Relaxed surfaces of Si19Hf18 (Pmmn)

Miller indices refer to the conventional cell with roughly a = 3.7 Å, b = 3.7 Å, c = 90.6 Å. A slab's termination, or an adsorbate's site, needn't be the most stable one. Unless it was free, the lattice is the bulk crystal's, which may come from another functional.

A (001) slab (36 Hf and 38 Si atoms), relaxed in r2SCAN with the first 66 atoms held:
74
Lattice="3.6959 0 0 0 3.7162 0 0 0 104.0562" pbc="T T F"
Si 2.772 2.787 12.402
Hf 0.924 0.929 13.057
Hf 2.772 2.787 15.097
Si 0.924 0.929 15.757
Si 0.924 2.787 17.301
Hf 2.772 0.929 17.962
Hf 0.924 2.787 19.998
Si 2.772 0.929 20.659
Si 2.772 2.787 22.203
Hf 0.924 0.929 22.864
Hf 2.772 2.787 24.899
Si 0.924 0.929 25.561
Si 0.924 2.787 27.104
Hf 2.772 0.929 27.766
Hf 0.924 2.787 29.802
Si 2.772 0.929 30.463
Si 2.772 2.787 32.006
Hf 0.924 0.929 32.668
Hf 2.772 2.787 34.703
Si 0.924 0.929 35.365
Si 0.924 2.787 36.908
Hf 2.772 0.929 37.57
Hf 0.924 2.787 39.605
Si 2.772 0.929 40.267
Si 2.772 2.787 41.81
Hf 0.924 0.929 42.471
Hf 2.772 2.787 44.507
Si 0.924 0.929 45.169
Si 0.924 2.787 46.711
Hf 2.772 0.929 47.373
Hf 0.924 2.787 49.409
Si 2.772 0.929 50.07
Si 2.772 2.787 51.613
Hf 0.924 0.929 52.275
Hf 2.772 2.787 54.31
Si 0.924 0.929 54.972
Si 0.924 2.787 56.515
Hf 2.772 0.929 57.176
Hf 0.924 2.787 59.212
Si 2.772 0.929 59.874
Si 2.772 2.787 61.417
Hf 0.924 0.929 62.078
Hf 2.772 2.787 64.114
Si 0.924 0.929 64.776
Si 0.924 2.787 66.319
Hf 2.772 0.929 66.98
Hf 0.924 2.787 69.015
Si 2.772 0.929 69.677
Si 2.772 2.787 71.221
Hf 0.924 0.929 71.882
Hf 2.772 2.787 73.917
Si 0.924 0.929 74.579
Si 0.924 2.787 76.122
Hf 2.772 0.929 76.784
Hf 0.924 2.787 78.82
Si 2.772 0.929 79.48
Si 2.772 2.787 81.024
Hf 0.924 0.929 81.684
Hf 2.772 2.787 83.725
Si 0.924 0.929 84.38
Si 0.924 2.787 85.928
Hf 2.772 0.929 86.581
Hf 0.924 2.787 88.636
Si 2.772 0.929 89.282
Si 2.772 2.787 90.818
Hf 0.924 0.929 91.591
Si 0.924 2.787 7.506
Hf 2.772 0.929 8.093
Hf 0.924 2.787 10.216
Si 2.772 0.929 10.814
Si 2.772 0.929 93.682
Si 0.924 2.787 93.679
Hf 2.772 2.787 95.768
Si 0.924 0.929 96.3

A (019) slab (108 Hf and 114 Si atoms), relaxed in r2SCAN with the first 80 atoms held:
222
Lattice="3.6959 0 0 0 96.569 0 0 0 25.3811" pbc="T T F"
Hf 0.924 73.103 10.818
Hf 0.924 83.587 10.909
Si 2.772 2.904 10.986
Hf 0.924 13.528 11.025
Hf 0.924 94.083 10.995
Hf 0.924 24.016 11.114
Si 0.924 7.672 11.206
Hf 0.924 34.5 11.205
Si 0.924 18.154 11.298
Hf 0.924 44.984 11.296
Si 0.924 28.637 11.389
Hf 0.924 55.467 11.387
Si 0.924 39.121 11.48
Hf 0.924 65.951 11.478
Si 0.924 49.605 11.571
Hf 0.924 76.435 11.568
Hf 0.924 0.93 11.715
Si 0.924 60.088 11.662
Hf 0.924 86.918 11.66
Si 2.772 11.462 11.788
Si 0.924 70.573 11.752
Si 0.924 81.057 11.843
Si 2.772 21.947 11.878
Si 0.924 91.542 11.933
Hf 2.772 5.506 12.006
Si 2.772 32.431 11.969
Hf 2.772 16.086 12.061
Si 2.772 42.916 12.059
Hf 2.772 26.569 12.153
Hf 2.772 37.053 12.243
Si 2.772 53.399 12.15
Si 2.772 63.883 12.241
Hf 2.772 47.537 12.334
Si 2.772 74.367 12.332
Hf 2.772 58.021 12.425
Si 2.772 84.85 12.423
Hf 2.772 68.504 12.516
Si 2.772 95.332 12.515
Hf 2.772 78.988 12.607
Si 0.924 3.532 12.735
Hf 2.772 8.921 12.726
Hf 2.772 89.476 12.696
Hf 2.772 19.417 12.812
Hf 2.772 29.902 12.903
Si 2.772 13.558 12.995
Hf 2.772 40.385 12.994
Si 2.772 24.039 13.087
Hf 2.772 50.869 13.085
Si 2.772 34.523 13.178
Hf 2.772 61.353 13.176
Si 2.772 45.006 13.268
Hf 2.772 71.837 13.266
Si 2.772 55.49 13.359
Hf 2.772 82.321 13.357
Hf 2.772 92.799 13.45
Si 0.924 6.875 13.481
Si 2.772 65.974 13.45
Si 2.772 76.459 13.541
Si 0.924 17.349 13.576
Si 2.772 86.942 13.631
Si 2.772 0.848 13.726
Si 0.924 27.833 13.667
Hf 0.924 11.492 13.757
Si 0.924 38.317 13.757
Si 0.924 48.801 13.848
Hf 0.924 21.971 13.85
Hf 0.924 32.455 13.941
Si 0.924 59.285 13.939
Hf 0.924 42.939 14.032
Si 0.924 69.769 14.03
Hf 0.924 53.422 14.123
Si 0.924 80.252 14.121
Hf 0.924 63.906 14.214
Si 0.924 90.734 14.213
Hf 0.924 74.39 14.304
Hf 0.924 84.874 14.395
Si 2.772 4.191 14.472
Hf 0.924 14.815 14.511
Hf 0.924 95.37 14.481
Hf 0.924 25.303 14.601
Si 2.772 1.665 7.653
Hf 0.924 12.257 7.707
Si 0.924 6.182 7.764
Si 0.924 16.697 7.848
Hf 0.924 22.74 7.795
Hf 0.924 92.716 7.761
Si 0.924 27.18 7.938
Hf 0.924 33.223 7.886
Si 0.924 37.664 8.029
Hf 0.924 43.707 7.977
Si 0.924 48.147 8.12
Hf 0.924 54.19 8.068
Si 2.772 10.265 8.173
Si 0.924 58.631 8.211
Hf 0.924 64.673 8.159
Si 2.772 20.747 8.26
Si 0.924 69.114 8.302
Hf 0.924 75.146 8.256
Hf 0.924 85.653 8.338
Si 2.772 31.23 8.352
Si 2.772 41.714 8.443
Si 0.924 79.594 8.392
Si 0.924 90.127 8.382
Hf 0.924 96.254 8.399
Si 2.772 52.197 8.533
Hf 2.772 4.253 8.617
Hf 2.772 14.777 8.612
Si 2.772 62.68 8.625
Hf 2.772 25.256 8.703
Si 2.772 73.155 8.728
Hf 2.772 35.74 8.793
Si 2.772 83.646 8.815
Hf 2.772 46.224 8.884
Si 2.772 94.143 8.935
Hf 2.772 56.707 8.975
Hf 2.772 67.19 9.066
Si 0.924 2.251 9.189
Hf 2.772 7.611 9.235
Hf 2.772 77.669 9.158
Hf 2.772 18.091 9.289
Hf 2.772 88.15 9.253
Hf 2.772 28.573 9.379
Si 2.772 12.239 9.546
Hf 2.772 39.056 9.471
Si 2.772 22.72 9.636
Hf 2.772 49.54 9.562
Si 2.772 33.203 9.727
Hf 2.772 60.024 9.653
Hf 2.772 70.504 9.746
Si 2.772 43.687 9.818
Hf 2.772 80.988 9.833
Si 2.772 54.171 9.909
Hf 2.772 91.551 9.946
Si 0.924 5.616 10.029
Si 2.772 64.654 10
Si 0.924 16.051 10.098
Si 2.772 75.132 10.095
Hf 0.924 10.216 10.25
Si 0.924 26.535 10.187
Si 2.772 85.615 10.183
Hf 0.924 20.697 10.342
Si 0.924 37.019 10.279
Si 2.772 96.143 10.275
Hf 0.924 31.181 10.433
Si 0.924 47.503 10.37
Hf 0.924 41.665 10.524
Si 0.924 57.986 10.461
Hf 0.924 52.149 10.615
Si 0.924 68.468 10.552
Si 0.924 78.952 10.642
Hf 0.924 62.632 10.706
Si 0.924 89.465 10.699
Si 0.924 8.946 14.676
Hf 0.924 35.774 14.712
Si 0.924 19.454 14.778
Hf 0.924 46.257 14.803
Si 0.924 29.937 14.867
Hf 0.924 56.741 14.894
Si 0.924 40.42 14.958
Si 0.924 50.903 15.049
Hf 0.924 67.225 14.985
Si 0.924 61.387 15.14
Hf 0.924 77.709 15.076
Hf 0.924 2.183 15.161
Si 2.772 12.786 15.234
Si 0.924 71.871 15.231
Hf 0.924 88.195 15.164
Si 2.772 23.274 15.324
Si 0.924 82.357 15.322
Si 2.772 33.752 15.419
Si 0.924 92.842 15.379
Hf 2.772 6.844 15.507
Si 2.772 44.235 15.51
Hf 2.772 17.417 15.584
Si 2.772 54.719 15.601
Hf 2.772 27.902 15.673
Si 2.772 65.203 15.692
Hf 2.772 38.382 15.766
Si 2.772 75.687 15.782
Hf 2.772 48.866 15.857
Hf 2.772 59.35 15.948
Si 2.772 86.176 15.875
Si 2.772 0.176 16.033
Hf 2.772 69.833 16.04
Si 0.924 4.836 16.13
Hf 2.772 10.223 16.133
Hf 2.772 80.318 16.132
Hf 2.772 90.822 16.2
Hf 2.772 20.737 16.262
Hf 2.772 31.216 16.353
Hf 2.772 41.699 16.443
Hf 2.772 52.182 16.534
Si 2.772 14.753 16.604
Hf 2.772 62.666 16.625
Si 2.772 25.251 16.691
Hf 2.772 73.15 16.716
Si 2.772 35.726 16.794
Hf 2.772 83.636 16.807
Hf 2.772 94.075 16.775
Si 2.772 46.209 16.885
Si 0.924 8.373 16.953
Si 0.924 18.809 17.027
Si 2.772 56.692 16.976
Si 2.772 3.603 17.065
Hf 0.924 12.76 17.071
Si 0.924 29.292 17.117
Si 2.772 67.176 17.067
Hf 0.924 23.26 17.163
Si 0.924 39.775 17.208
Si 2.772 77.661 17.158
Hf 0.924 33.733 17.26
Si 0.924 50.259 17.299
Si 2.772 88.156 17.253
Hf 0.924 44.216 17.351
Hf 0.924 54.699 17.442
Si 0.924 60.742 17.39
Hf 0.924 65.183 17.533
Si 0.924 71.226 17.481
Hf 0.924 75.668 17.623
Si 0.924 81.713 17.572
Hf 0.924 86.155 17.713
Si 0.924 92.268 17.653

A (012) slab (108 Hf and 114 Si atoms), relaxed in r2SCAN with the first 84 atoms held:
222
Lattice="3.6959 0 0 0 90.8967 0 0 0 26.0852" pbc="T T F"
Hf 0.924 47.298 10.983
Hf 0.924 69.849 10.997
Si 0.924 0.827 11.067
Si 0.924 23.379 11.081
Si 0.924 44.61 11.204
Si 2.772 67.651 11.178
Hf 0.924 20.691 11.302
Si 2.772 88.873 11.301
Hf 2.772 42.413 11.384
Hf 2.772 64.963 11.398
Si 2.772 18.493 11.482
Hf 0.924 86.699 11.479
Si 2.772 39.725 11.605
Si 0.924 62.766 11.579
Hf 2.772 15.805 11.703
Si 0.924 83.999 11.701
Hf 0.924 37.528 11.785
Hf 0.924 60.077 11.799
Si 0.924 13.608 11.883
Hf 2.772 81.804 11.881
Si 0.924 34.839 12.005
Si 2.772 57.88 11.979
Hf 0.924 10.916 12.104
Si 2.772 79.112 12.102
Hf 2.772 32.643 12.186
Hf 2.772 55.192 12.2
Si 2.772 8.721 12.284
Hf 0.924 76.915 12.282
Si 2.772 29.954 12.406
Si 0.924 52.995 12.38
Hf 2.772 6.021 12.505
Si 0.924 74.227 12.503
Hf 0.924 27.757 12.586
Hf 0.924 50.307 12.601
Si 0.924 3.847 12.684
Hf 2.772 72.029 12.683
Si 0.924 25.069 12.807
Si 2.772 48.11 12.781
Si 2.772 0.996 12.918
Si 2.772 69.341 12.903
Hf 2.772 22.871 12.987
Hf 2.772 45.421 13.001
Hf 0.924 67.143 13.084
Hf 0.924 89.795 13.09
Si 2.772 20.184 13.208
Si 0.924 43.225 13.182
Si 0.924 64.456 13.304
Si 2.772 87.494 13.278
Hf 0.924 17.986 13.388
Hf 0.924 40.536 13.402
Hf 2.772 62.258 13.485
Hf 2.772 84.802 13.499
Si 0.924 15.298 13.609
Si 2.772 38.339 13.583
Si 2.772 59.57 13.705
Si 0.924 82.608 13.679
Hf 2.772 13.102 13.789
Hf 2.772 35.651 13.803
Hf 0.924 57.373 13.885
Hf 0.924 79.922 13.9
Si 2.772 10.416 14.009
Si 0.924 33.454 13.983
Si 0.924 54.684 14.106
Si 2.772 77.725 14.08
Hf 0.924 8.221 14.189
Hf 0.924 30.766 14.204
Hf 2.772 52.487 14.286
Hf 2.772 75.038 14.3
Si 0.924 5.53 14.41
Si 2.772 28.568 14.384
Si 2.772 49.799 14.507
Si 0.924 72.84 14.481
Hf 2.772 3.228 14.599
Hf 2.772 25.88 14.605
Hf 0.924 47.602 14.687
Hf 0.924 70.152 14.701
Si 0.924 1.131 14.771
Si 0.924 23.682 14.785
Si 0.924 44.914 14.907
Si 2.772 67.955 14.881
Hf 0.924 20.995 15.005
Si 2.772 89.177 15.005
Hf 2.772 42.717 15.088
Hf 2.772 65.267 15.102
Si 0.924 44.035 7.481
Si 2.772 88.272 7.583
Si 2.772 18.279 7.672
Hf 0.924 20.376 7.758
Si 2.772 39.233 7.802
Si 0.924 62.546 7.771
Hf 2.772 42.06 7.85
Hf 2.772 64.644 7.855
Si 0.924 83.499 7.911
Hf 0.924 86.365 7.993
Si 0.924 13.445 8.056
Hf 2.772 15.514 8.147
Si 0.924 34.368 8.204
Hf 0.924 37.208 8.232
Si 2.772 57.694 8.156
Hf 0.924 59.772 8.244
Si 2.772 78.639 8.301
Hf 2.772 81.48 8.329
Si 2.772 8.601 8.465
Hf 0.924 10.656 8.547
Si 2.772 29.496 8.602
Hf 2.772 32.34 8.636
Si 0.924 52.815 8.555
Hf 2.772 54.888 8.647
Si 0.924 73.769 8.698
Hf 0.924 76.612 8.733
Si 0.924 3.831 8.905
Hf 2.772 5.795 9.002
Si 0.924 24.677 9.012
Hf 0.924 27.459 9.026
Si 2.772 47.934 8.972
Hf 0.924 50.001 9.06
Si 2.772 68.957 9.119
Hf 2.772 71.733 9.127
Hf 2.772 22.529 9.306
Hf 2.772 45.044 9.261
Si 2.772 0.687 9.413
Hf 0.924 66.802 9.402
Hf 0.924 89.431 9.402
Si 2.772 19.837 9.518
Si 0.924 42.862 9.519
Si 0.924 64.107 9.615
Si 2.772 87.166 9.644
Hf 0.924 17.677 9.666
Hf 0.924 40.163 9.666
Hf 2.772 61.942 9.762
Hf 2.772 84.435 9.768
Si 0.924 14.982 9.92
Si 2.772 38.018 9.894
Hf 2.772 12.824 10.041
Si 2.772 59.243 10.015
Si 0.924 82.289 9.993
Hf 2.772 35.308 10.058
Hf 0.924 57.075 10.137
Hf 0.924 79.579 10.154
Si 2.772 10.13 10.32
Si 0.924 33.149 10.295
Hf 0.924 7.984 10.446
Si 0.924 54.369 10.417
Si 2.772 77.421 10.392
Hf 0.924 30.434 10.457
Hf 2.772 52.189 10.538
Hf 2.772 74.707 10.555
Si 2.772 28.27 10.692
Hf 2.772 2.983 10.822
Si 0.924 5.267 10.757
Si 2.772 49.473 10.828
Si 0.924 72.546 10.79
Hf 2.772 25.566 10.878
Si 2.772 18.818 15.16
Hf 0.924 87.001 15.194
Si 2.772 40.019 15.296
Si 0.924 63.092 15.257
Si 0.924 84.291 15.391
Hf 2.772 16.102 15.451
Hf 0.924 37.858 15.531
Hf 0.924 60.376 15.547
Si 0.924 13.924 15.572
Hf 2.772 82.128 15.626
Si 0.924 35.144 15.694
Si 2.772 58.196 15.668
Hf 0.924 11.215 15.849
Si 2.772 79.414 15.791
Hf 2.772 32.986 15.931
Hf 2.772 55.49 15.948
Si 2.772 9.044 15.972
Hf 0.924 77.258 16.027
Si 2.772 30.275 16.094
Si 0.924 53.322 16.07
Hf 2.772 6.342 16.215
Si 0.924 74.547 16.191
Hf 0.924 28.13 16.323
Hf 0.924 50.623 16.323
Si 0.924 4.179 16.36
Hf 2.772 72.403 16.419
Si 0.924 25.431 16.469
Si 2.772 48.458 16.471
Si 2.772 69.704 16.566
Si 2.772 1.278 16.663
Hf 2.772 23.249 16.728
Hf 2.772 45.764 16.683
Hf 0.924 90.074 16.715
Hf 0.924 67.522 16.825
Hf 0.924 18.291 16.928
Si 2.772 20.358 17.016
Hf 0.924 40.834 16.958
Si 0.924 43.609 16.966
Hf 2.772 62.565 17.025
Si 0.924 64.631 17.113
Hf 2.772 85.101 17.055
Si 2.772 87.92 17.053
Hf 2.772 13.395 17.341
Si 0.924 15.473 17.433
Hf 2.772 35.953 17.353
Si 2.772 38.797 17.386
Hf 0.924 57.677 17.439
Si 2.772 59.75 17.53
Hf 0.924 80.225 17.452
Si 0.924 83.061 17.479
Hf 0.924 8.504 17.74
Si 2.772 10.589 17.832
Hf 0.924 31.085 17.757
Si 0.924 33.925 17.784
Hf 2.772 52.793 17.842
Si 0.924 54.871 17.93
Hf 2.772 75.356 17.854
Si 2.772 78.195 17.882
Hf 2.772 3.551 18.118
Hf 2.772 26.233 18.139
Si 0.924 5.704 18.204
Si 2.772 29.06 18.186
Hf 0.924 47.921 18.23
Hf 0.924 70.504 18.235
Si 0.924 1.416 18.299
Si 2.772 50.02 18.314
Si 0.924 73.331 18.284
Si 0.924 24.258 18.508
Si 2.772 68.531 18.604

A (012) slab (108 Hf and 114 Si atoms), relaxed in r2SCAN with the first 82 atoms held:
222
Lattice="3.6959 0 0 0 90.8967 0 0 0 26.182" pbc="T T F"
Hf 0.924 67.143 11.08
Hf 0.924 89.795 11.086
Si 2.772 20.184 11.204
Si 0.924 43.225 11.178
Si 0.924 64.456 11.3
Si 2.772 87.494 11.274
Hf 0.924 17.986 11.384
Hf 0.924 40.536 11.398
Hf 2.772 62.258 11.481
Hf 2.772 84.802 11.495
Si 0.924 15.298 11.605
Si 2.772 38.339 11.579
Si 2.772 59.57 11.701
Si 0.924 82.608 11.675
Hf 2.772 13.102 11.785
Hf 2.772 35.651 11.799
Hf 0.924 57.373 11.881
Hf 0.924 79.922 11.896
Si 2.772 10.416 12.005
Si 0.924 33.454 11.979
Si 0.924 54.684 12.102
Si 2.772 77.725 12.076
Hf 0.924 8.221 12.185
Hf 0.924 30.766 12.2
Hf 2.772 52.487 12.282
Hf 2.772 75.038 12.296
Si 0.924 5.53 12.406
Si 2.772 28.568 12.38
Si 2.772 49.799 12.503
Si 0.924 72.84 12.477
Hf 2.772 3.228 12.595
Hf 2.772 25.88 12.601
Hf 0.924 47.602 12.683
Hf 0.924 70.152 12.697
Si 0.924 1.131 12.767
Si 0.924 23.682 12.781
Si 0.924 44.914 12.903
Si 2.772 67.955 12.877
Hf 0.924 20.995 13.002
Si 2.772 89.177 13.001
Hf 2.772 42.717 13.084
Hf 2.772 65.267 13.098
Si 2.772 18.797 13.182
Hf 0.924 87.002 13.179
Si 2.772 40.029 13.304
Si 0.924 63.07 13.278
Hf 2.772 16.109 13.402
Si 0.924 84.303 13.401
Hf 0.924 37.832 13.485
Hf 0.924 60.381 13.499
Si 0.924 13.912 13.583
Hf 2.772 82.108 13.581
Si 0.924 35.143 13.705
Si 2.772 58.184 13.679
Hf 0.924 11.22 13.803
Si 2.772 79.416 13.802
Hf 2.772 32.946 13.885
Hf 2.772 55.496 13.9
Si 2.772 9.025 13.984
Hf 0.924 77.219 13.982
Si 2.772 30.258 14.106
Si 0.924 53.299 14.08
Hf 2.772 6.325 14.205
Si 0.924 74.53 14.202
Hf 0.924 28.061 14.286
Hf 0.924 50.611 14.3
Si 0.924 4.151 14.383
Hf 2.772 72.333 14.383
Si 0.924 25.373 14.507
Si 2.772 48.414 14.481
Si 2.772 1.3 14.617
Si 2.772 69.645 14.603
Hf 2.772 23.175 14.687
Hf 2.772 45.725 14.701
Hf 0.924 67.447 14.783
Hf 0.924 90.099 14.789
Si 2.772 20.487 14.907
Si 0.924 43.528 14.881
Si 0.924 64.76 15.004
Si 2.772 87.797 14.978
Hf 0.924 18.29 15.088
Hf 0.924 40.84 15.102
Si 2.772 19.611 7.478
Si 0.924 63.88 7.577
Si 0.924 14.813 7.802
Hf 0.924 17.638 7.85
Si 2.772 38.118 7.771
Hf 0.924 40.216 7.855
Si 2.772 59.078 7.9
Hf 2.772 61.906 7.947
Si 0.924 82.394 7.872
Hf 2.772 84.459 7.958
Si 2.772 9.953 8.205
Hf 2.772 12.786 8.232
Si 0.924 33.27 8.155
Hf 2.772 35.347 8.243
Si 0.924 54.212 8.301
Hf 0.924 57.053 8.329
Si 2.772 77.541 8.252
Hf 0.924 79.617 8.342
Si 0.924 5.094 8.634
Hf 0.924 7.92 8.637
Si 2.772 28.396 8.552
Hf 0.924 30.467 8.646
Si 2.772 49.34 8.699
Hf 2.772 52.185 8.733
Si 0.924 72.661 8.651
Hf 2.772 74.734 8.744
Si 0.924 23.53 8.949
Hf 2.772 3.006 9.062
Hf 2.772 25.59 9.05
Si 0.924 44.521 9.108
Hf 0.924 47.303 9.122
Si 2.772 67.78 9.068
Si 0.924 0.936 9.243
Hf 0.924 69.846 9.157
Hf 0.924 20.622 9.257
Si 2.772 88.721 9.281
Hf 2.772 42.372 9.402
Hf 2.772 64.89 9.358
Si 2.772 18.44 9.519
Hf 0.924 86.695 9.507
Si 2.772 39.679 9.614
Si 0.924 62.708 9.616
Hf 2.772 15.741 9.667
Si 0.924 83.974 9.72
Hf 0.924 37.515 9.762
Hf 0.924 60.009 9.763
Si 0.924 13.599 9.893
Hf 2.772 81.79 9.857
Si 0.924 34.818 10.015
Si 2.772 57.864 9.991
Hf 0.924 10.891 10.063
Hf 2.772 32.651 10.137
Si 2.772 79.09 10.112
Hf 2.772 55.153 10.154
Hf 0.924 76.922 10.233
Si 2.772 8.738 10.293
Si 2.772 29.946 10.417
Si 0.924 52.994 10.391
Hf 2.772 6.035 10.495
Hf 0.924 27.77 10.537
Si 0.924 74.215 10.513
Hf 0.924 50.279 10.554
Hf 2.772 72.034 10.634
Si 0.924 3.889 10.705
Si 0.924 25.059 10.822
Si 2.772 48.115 10.788
Si 2.772 1.021 10.889
Hf 2.772 22.903 10.942
Si 2.772 69.319 10.925
Hf 2.772 45.411 10.975
Hf 2.772 62.572 15.207
Hf 2.772 85.062 15.243
Si 0.924 15.595 15.294
Si 2.772 38.665 15.257
Si 2.772 59.868 15.393
Si 0.924 82.91 15.357
Hf 2.772 13.441 15.527
Hf 2.772 35.95 15.547
Hf 0.924 57.705 15.628
Hf 0.924 80.203 15.646
Si 2.772 10.735 15.691
Si 0.924 33.77 15.668
Si 0.924 54.99 15.79
Si 2.772 78.032 15.764
Hf 0.924 8.596 15.917
Hf 0.924 31.063 15.948
Hf 2.772 52.831 16.028
Hf 2.772 75.329 16.045
Si 0.924 5.864 16.053
Si 2.772 28.895 16.07
Si 2.772 50.12 16.191
Si 0.924 73.164 16.166
Hf 2.772 26.196 16.323
Hf 2.772 3.606 16.356
Hf 0.924 47.975 16.419
Hf 0.924 70.467 16.419
Si 0.924 1.454 16.486
Si 0.924 24.032 16.471
Si 0.924 45.277 16.565
Si 2.772 68.304 16.567
Si 2.772 89.48 16.637
Hf 0.924 21.338 16.684
Hf 2.772 43.094 16.824
Hf 2.772 65.612 16.78
Hf 0.924 87.32 16.884
Hf 2.772 16.413 16.956
Si 2.772 19.185 16.968
Hf 0.924 38.138 17.025
Si 2.772 40.203 17.114
Hf 0.924 60.68 17.059
Si 0.924 63.462 17.073
Hf 2.772 82.377 17.128
Si 0.924 84.426 17.218
Hf 0.924 11.547 17.352
Si 0.924 14.381 17.385
Hf 2.772 33.25 17.438
Hf 2.772 55.799 17.449
Si 0.924 35.323 17.53
Si 2.772 58.644 17.483
Hf 0.924 77.509 17.534
Si 2.772 79.575 17.629
Hf 2.772 6.669 17.7
Si 2.772 9.531 17.77
Hf 0.924 28.366 17.842
Si 2.772 30.444 17.93
Hf 0.924 50.93 17.853
Si 0.924 53.771 17.88
Hf 2.772 72.635 17.939
Si 0.924 74.709 18.028
Si 2.772 1.53 18.136
Si 0.924 4.747 18.118
Hf 2.772 23.493 18.23
Hf 2.772 46.078 18.235
Si 0.924 25.593 18.314
Si 2.772 48.905 18.282
Hf 0.924 67.766 18.327
Hf 0.924 90.357 18.304
Si 2.772 69.865 18.411
Si 0.924 44.102 18.603
Si 2.772 88.324 18.675
